Relaxed structures from a DFT study of Ir(C2H4)Cp adsorbed on Ir(211)

They can include metastable forms and reference structures, such as a clean host or a free molecule. Learned potentials proposed many of the starting structures, and made any amorphous part.

A slab (C7H9Ir73), relaxed in rev-vdW-DF2 with the first 36 atoms held:
89
Lattice="10.5678 0 0 -2.1136 10.3543 0 0 0 25" pbc="T T F"
Ir 9.511 0.863 6
Ir 7.397 2.589 6
Ir 5.284 4.314 6
Ir 3.17 6.04 6
Ir 1.057 7.766 6
Ir -1.057 9.492 6
Ir 3.523 0 6.788
Ir 1.409 1.726 6.788
Ir -0.705 3.451 6.788
Ir 7.75 5.177 6.788
Ir 5.636 6.903 6.788
Ir 3.523 8.629 6.788
Ir 5.988 0.863 7.575
Ir 3.875 2.589 7.575
Ir 1.761 4.314 7.575
Ir -0.352 6.04 7.575
Ir 8.102 7.766 7.575
Ir 5.988 9.492 7.575
Ir 0 0 8.363
Ir 8.454 1.726 8.363
Ir 6.341 3.451 8.363
Ir 4.227 5.177 8.363
Ir 2.114 6.903 8.363
Ir 0 8.629 8.363
Ir 2.466 0.863 9.151
Ir 0.352 2.589 9.151
Ir 8.806 4.314 9.151
Ir 6.693 6.04 9.151
Ir 4.579 7.766 9.151
Ir 2.466 9.492 9.151
Ir 7.045 0 9.938
Ir 4.932 1.726 9.938
Ir 2.818 3.451 9.938
Ir 0.705 5.177 9.938
Ir -1.409 6.903 9.938
Ir 7.045 8.629 9.938
Ir 9.492 0.845 10.708
Ir 7.39 2.581 10.707
Ir 5.276 4.304 10.71
Ir 3.158 6.022 10.707
Ir 1.045 7.746 10.709
Ir -1.071 9.471 10.722
Ir 1.395 1.699 11.465
Ir 9.842 3.432 11.46
Ir 7.731 5.163 11.454
Ir 5.619 6.887 11.456
Ir 3.501 8.611 11.468
Ir 1.402 10.325 11.468
Ir 3.876 2.585 12.241
Ir 5.991 0.861 12.253
Ir 1.76 4.325 12.257
Ir -0.374 6.064 12.292
Ir 8.101 7.771 12.283
Ir 6.01 9.478 12.283
Ir 10.554 0.039 13.15
Ir 8.452 1.715 13.129
Ir 4.226 5.179 13.147
Ir 2.103 6.891 13.094
Ir 0.032 8.616 13.094
Ir 6.344 3.439 13.15
Ir 6.66 5.997 13.741
Ir 2.451 0.852 13.82
Ir 0.338 2.6 13.789
Ir 8.797 4.297 13.767
Ir 4.539 7.756 13.755
Ir 2.456 9.48 13.895
Ir 4.882 1.69 14.496
Ir 2.759 3.396 14.495
Ir 0.664 5.097 14.508
Ir 4.879 10.304 14.5
Ir 6.958 8.578 14.635
Ir 9.12 6.816 14.667
Ir -0.999 9.426 15.296
H 1.902 7.874 15.933
C 1.992 8.973 15.912
C 7.962 6.494 16.523
C 6.798 7.424 16.487
H 2.883 9.255 16.503
C 0.756 9.628 16.485
H 3.026 0.351 16.668
H 7.844 5.426 16.703
H 5.778 7.076 16.652
C 7.274 8.738 16.829
C -1.45 7.253 16.899
C 8.729 8.672 17.086
H 6.651 9.536 17.232
H -0.54 6.83 17.322
H 0.53 9.152 17.457
H -1.429 9.23 17.933

A slab (C7H9Ir73), relaxed in rev-vdW-DF2 with the first 36 atoms held:
89
Lattice="10.5678 0 0 -2.1136 10.3543 0 0 0 25" pbc="T T F"
Ir 9.511 0.863 6
Ir 7.397 2.589 6
Ir 5.284 4.314 6
Ir 3.17 6.04 6
Ir 1.057 7.766 6
Ir -1.057 9.492 6
Ir 3.523 0 6.788
Ir 1.409 1.726 6.788
Ir -0.705 3.451 6.788
Ir 7.75 5.177 6.788
Ir 5.636 6.903 6.788
Ir 3.523 8.629 6.788
Ir 5.988 0.863 7.575
Ir 3.875 2.589 7.575
Ir 1.761 4.314 7.575
Ir -0.352 6.04 7.575
Ir 8.102 7.766 7.575
Ir 5.988 9.492 7.575
Ir 0 0 8.363
Ir 8.454 1.726 8.363
Ir 6.341 3.451 8.363
Ir 4.227 5.177 8.363
Ir 2.114 6.903 8.363
Ir 0 8.629 8.363
Ir 2.466 0.863 9.151
Ir 0.352 2.589 9.151
Ir 8.806 4.314 9.151
Ir 6.693 6.04 9.151
Ir 4.579 7.766 9.151
Ir 2.466 9.492 9.151
Ir 7.045 0 9.938
Ir 4.932 1.726 9.938
Ir 2.818 3.451 9.938
Ir 0.705 5.177 9.938
Ir -1.409 6.903 9.938
Ir 7.045 8.629 9.938
Ir 9.492 0.842 10.724
Ir 7.377 2.571 10.709
Ir 5.271 4.297 10.71
Ir 3.16 6.03 10.71
Ir 1.042 7.746 10.71
Ir -1.077 9.47 10.723
Ir 1.396 10.329 11.446
Ir 1.388 1.706 11.455
Ir 9.841 3.426 11.461
Ir 7.73 5.157 11.454
Ir 5.619 6.884 11.454
Ir 3.511 8.609 11.455
Ir 1.761 4.317 12.245
Ir 6.02 0.85 12.288
Ir 3.889 2.594 12.251
Ir -0.359 6.05 12.257
Ir 8.081 7.792 12.297
Ir 5.991 9.494 12.285
Ir 6.348 3.442 13.132
Ir 4.231 5.172 13.14
Ir -0.013 8.628 13.128
Ir -2.081 10.353 13.13
Ir 8.459 1.736 13.152
Ir 2.107 6.906 13.15
Ir 4.54 7.725 13.736
Ir 2.491 0.857 13.767
Ir 0.33 2.584 13.807
Ir 8.793 4.314 13.79
Ir 6.692 6.003 13.761
Ir 2.426 9.487 13.756
Ir 4.857 1.679 14.501
Ir 2.769 3.39 14.488
Ir 0.649 5.121 14.494
Ir 9.115 6.818 14.509
Ir 4.858 10.314 14.624
Ir 6.975 8.498 14.673
Ir 9.525 0.845 15.402
H 1.669 0.476 15.981
C 5.669 8.111 16.448
C 4.571 9.116 16.43
C 0.765 0.526 16.605
H 0.689 2.692 16.558
H 5.478 7.044 16.572
H 3.528 8.83 16.571
C 7.239 0.027 16.831
C 0.209 1.784 16.927
C 6.868 8.77 16.858
C 6.57 10.212 17.101
H 6.661 0.845 17.26
H 7.706 8.259 17.331
H -1.468 10.018 17.263
H -0.374 1.926 17.841
H 9.075 0.297 18.024

A slab (C7H9Ir73), relaxed in rev-vdW-DF2 with the first 36 atoms held:
89
Lattice="10.5678 0 0 -2.1136 10.3543 0 0 0 25" pbc="T T F"
Ir 9.511 0.863 6
Ir 7.397 2.589 6
Ir 5.284 4.314 6
Ir 3.17 6.04 6
Ir 1.057 7.766 6
Ir -1.057 9.492 6
Ir 3.523 0 6.788
Ir 1.409 1.726 6.788
Ir -0.705 3.451 6.788
Ir 7.75 5.177 6.788
Ir 5.636 6.903 6.788
Ir 3.523 8.629 6.788
Ir 5.988 0.863 7.575
Ir 3.875 2.589 7.575
Ir 1.761 4.314 7.575
Ir -0.352 6.04 7.575
Ir 8.102 7.766 7.575
Ir 5.988 9.492 7.575
Ir 0 0 8.363
Ir 8.454 1.726 8.363
Ir 6.341 3.451 8.363
Ir 4.227 5.177 8.363
Ir 2.114 6.903 8.363
Ir 0 8.629 8.363
Ir 2.466 0.863 9.151
Ir 0.352 2.589 9.151
Ir 8.806 4.314 9.151
Ir 6.693 6.04 9.151
Ir 4.579 7.766 9.151
Ir 2.466 9.492 9.151
Ir 7.045 0 9.938
Ir 4.932 1.726 9.938
Ir 2.818 3.451 9.938
Ir 0.705 5.177 9.938
Ir -1.409 6.903 9.938
Ir 7.045 8.629 9.938
Ir 9.493 0.849 10.705
Ir 7.38 2.575 10.707
Ir 5.274 4.302 10.715
Ir 3.155 6.024 10.714
Ir 1.042 7.745 10.715
Ir -1.069 9.473 10.726
Ir 9.847 3.436 11.44
Ir 1.404 1.694 11.469
Ir 7.735 5.163 11.455
Ir 5.625 6.877 11.459
Ir 3.514 8.603 11.454
Ir 1.382 10.337 11.487
Ir 5.992 0.869 12.248
Ir 3.879 2.587 12.249
Ir 1.778 4.319 12.272
Ir -0.369 6.064 12.284
Ir 8.108 7.761 12.277
Ir 6.011 9.479 12.261
Ir 10.534 0.023 13.102
Ir 8.449 1.722 13.126
Ir 2.106 6.911 13.132
Ir 6.342 3.46 13.152
Ir 4.215 5.178 13.161
Ir 0.023 8.63 13.155
Ir 0.304 2.606 13.751
Ir 8.798 4.271 13.756
Ir 6.66 6.015 13.755
Ir 4.574 7.761 13.771
Ir 2.495 9.462 13.786
Ir 2.448 0.825 13.989
Ir 4.962 1.643 14.48
Ir 2.741 3.4 14.521
Ir 0.652 5.1 14.496
Ir 4.889 10.296 14.498
Ir 7.005 8.605 14.606
Ir 9.14 6.794 14.653
Ir -1.144 9.484 15.379
C 2.478 1.508 16.024
H 2.436 2.676 16.247
H 0.342 1.483 16.415
H 3.396 1.18 16.538
C 7.986 6.602 16.509
C 1.244 0.866 16.577
H 7.516 5.621 16.587
C 7.201 7.867 16.623
C -1.207 6.867 16.84
H 6.19 7.825 17.044
C 8.159 8.872 17.128
H -0.501 6.115 17.192
C -1.1 8.288 17.219
H 1.342 0.597 17.642
H 7.829 9.767 17.653
H -0.29 8.661 17.848

A slab (C7H9Ir73), relaxed in rev-vdW-DF2 with the first 36 atoms held:
89
Lattice="10.5678 0 0 -2.1136 10.3543 0 0 0 25" pbc="T T F"
Ir 9.511 0.863 6
Ir 7.397 2.589 6
Ir 5.284 4.314 6
Ir 3.17 6.04 6
Ir 1.057 7.766 6
Ir -1.057 9.492 6
Ir 3.523 0 6.788
Ir 1.409 1.726 6.788
Ir -0.705 3.451 6.788
Ir 7.75 5.177 6.788
Ir 5.636 6.903 6.788
Ir 3.523 8.629 6.788
Ir 5.988 0.863 7.575
Ir 3.875 2.589 7.575
Ir 1.761 4.314 7.575
Ir -0.352 6.04 7.575
Ir 8.102 7.766 7.575
Ir 5.988 9.492 7.575
Ir 0 0 8.363
Ir 8.454 1.726 8.363
Ir 6.341 3.451 8.363
Ir 4.227 5.177 8.363
Ir 2.114 6.903 8.363
Ir 0 8.629 8.363
Ir 2.466 0.863 9.151
Ir 0.352 2.589 9.151
Ir 8.806 4.314 9.151
Ir 6.693 6.04 9.151
Ir 4.579 7.766 9.151
Ir 2.466 9.492 9.151
Ir 7.045 0 9.938
Ir 4.932 1.726 9.938
Ir 2.818 3.451 9.938
Ir 0.705 5.177 9.938
Ir -1.409 6.903 9.938
Ir 7.045 8.629 9.938
Ir 9.502 0.838 10.709
Ir 7.388 2.566 10.702
Ir 5.273 4.293 10.719
Ir 3.151 6.026 10.701
Ir 1.035 7.748 10.709
Ir -1.068 9.473 10.713
Ir 1.398 1.7 11.466
Ir 9.852 3.426 11.461
Ir 7.723 5.154 11.477
Ir 5.622 6.873 11.472
Ir 3.504 8.609 11.455
Ir 1.389 10.342 11.461
Ir 5.981 0.877 12.258
Ir 3.864 2.603 12.282
Ir 1.773 4.313 12.257
Ir -0.328 6.035 12.279
Ir 8.101 7.773 12.262
Ir 5.986 9.514 12.281
Ir 0.007 0.007 13.15
Ir 8.458 1.743 13.096
Ir 4.231 5.201 13.101
Ir 2.133 6.899 13.105
Ir 6.348 3.465 13.154
Ir 0.004 8.628 13.152
Ir 2.46 0.827 13.783
Ir 0.336 2.578 13.774
Ir 8.829 4.296 13.777
Ir 4.568 7.786 13.768
Ir 2.443 9.445 13.77
Ir 6.682 6.019 13.877
Ir 0.658 5.184 14.533
Ir 9.109 6.83 14.501
Ir 6.992 8.552 14.506
Ir 4.927 10.311 14.534
Ir 4.919 1.619 14.556
Ir 2.774 3.374 14.602
Ir 5.184 4.153 15.428
H 7.654 3.165 15.921
H 7.249 0.812 16.191
C 6.272 1.5 16.191
C 2.382 4.809 16.211
H 3.707 6.667 16.161
C 6.692 2.934 16.399
C 3.639 5.607 16.409
H 1.4 5.301 16.486
C 2.682 3.472 16.736
H 5.691 1.06 17.016
H 1.932 2.813 17.178
C 4.061 3.553 17.276
C 4.505 4.925 17.319
H 6.719 3.232 17.459
H 4.491 2.757 17.88
H 5.289 5.357 17.938

A slab (C7H9Ir73), relaxed in rev-vdW-DF2 with the first 36 atoms held:
89
Lattice="10.5678 0 0 -2.1136 10.3543 0 0 0 25" pbc="T T F"
Ir 9.511 0.863 6
Ir 7.397 2.589 6
Ir 5.284 4.314 6
Ir 3.17 6.04 6
Ir 1.057 7.766 6
Ir -1.057 9.492 6
Ir 3.523 0 6.788
Ir 1.409 1.726 6.788
Ir -0.705 3.451 6.788
Ir 7.75 5.177 6.788
Ir 5.636 6.903 6.788
Ir 3.523 8.629 6.788
Ir 5.988 0.863 7.575
Ir 3.875 2.589 7.575
Ir 1.761 4.314 7.575
Ir -0.352 6.04 7.575
Ir 8.102 7.766 7.575
Ir 5.988 9.492 7.575
Ir 0 0 8.363
Ir 8.454 1.726 8.363
Ir 6.341 3.451 8.363
Ir 4.227 5.177 8.363
Ir 2.114 6.903 8.363
Ir 0 8.629 8.363
Ir 2.466 0.863 9.151
Ir 0.352 2.589 9.151
Ir 8.806 4.314 9.151
Ir 6.693 6.04 9.151
Ir 4.579 7.766 9.151
Ir 2.466 9.492 9.151
Ir 7.045 0 9.938
Ir 4.932 1.726 9.938
Ir 2.818 3.451 9.938
Ir 0.705 5.177 9.938
Ir -1.409 6.903 9.938
Ir 7.045 8.629 9.938
Ir 9.501 0.838 10.714
Ir 7.391 2.564 10.7
Ir 5.276 4.293 10.71
Ir 3.145 6.031 10.694
Ir 1.033 7.75 10.717
Ir -1.069 9.474 10.714
Ir 1.401 1.7 11.463
Ir 9.852 3.429 11.462
Ir 7.728 5.155 11.478
Ir 5.618 6.87 11.475
Ir 3.502 8.61 11.462
Ir 1.389 10.34 11.457
Ir 5.984 0.878 12.267
Ir 3.882 2.6 12.259
Ir 1.775 4.314 12.264
Ir -0.327 6.045 12.277
Ir 8.098 7.768 12.265
Ir 5.979 9.514 12.289
Ir 0.004 0.008 13.146
Ir 8.457 1.746 13.105
Ir 6.356 3.46 13.121
Ir 4.209 5.205 13.087
Ir 2.124 6.898 13.115
Ir 0.003 8.638 13.161
Ir 2.468 0.847 13.78
Ir 0.334 2.578 13.773
Ir 8.843 4.312 13.792
Ir 4.564 7.777 13.783
Ir 2.443 9.461 13.774
Ir 6.665 6.007 13.877
Ir 9.095 6.847 14.506
Ir 6.989 8.55 14.509
Ir 4.918 10.311 14.539
Ir 4.916 1.649 14.562
Ir 2.764 3.377 14.57
Ir 0.698 5.128 14.557
Ir 5.19 4.212 15.375
H 7.53 3.215 16.102
H 7.106 0.852 16.253
C 6.146 1.538 16.267
C 1.846 5.142 16.449
C 6.534 2.972 16.503
H 2.655 7.235 16.517
C 2.845 6.166 16.626
C 2.544 3.838 16.659
H 0.844 5.301 16.901
C 4.076 5.6 16.994
H 5.517 1.089 17.052
H 2 3.018 17.139
C 3.934 4.15 17.102
H 4.925 6.186 17.348
H 6.461 3.265 17.562
H 4.391 3.574 17.911
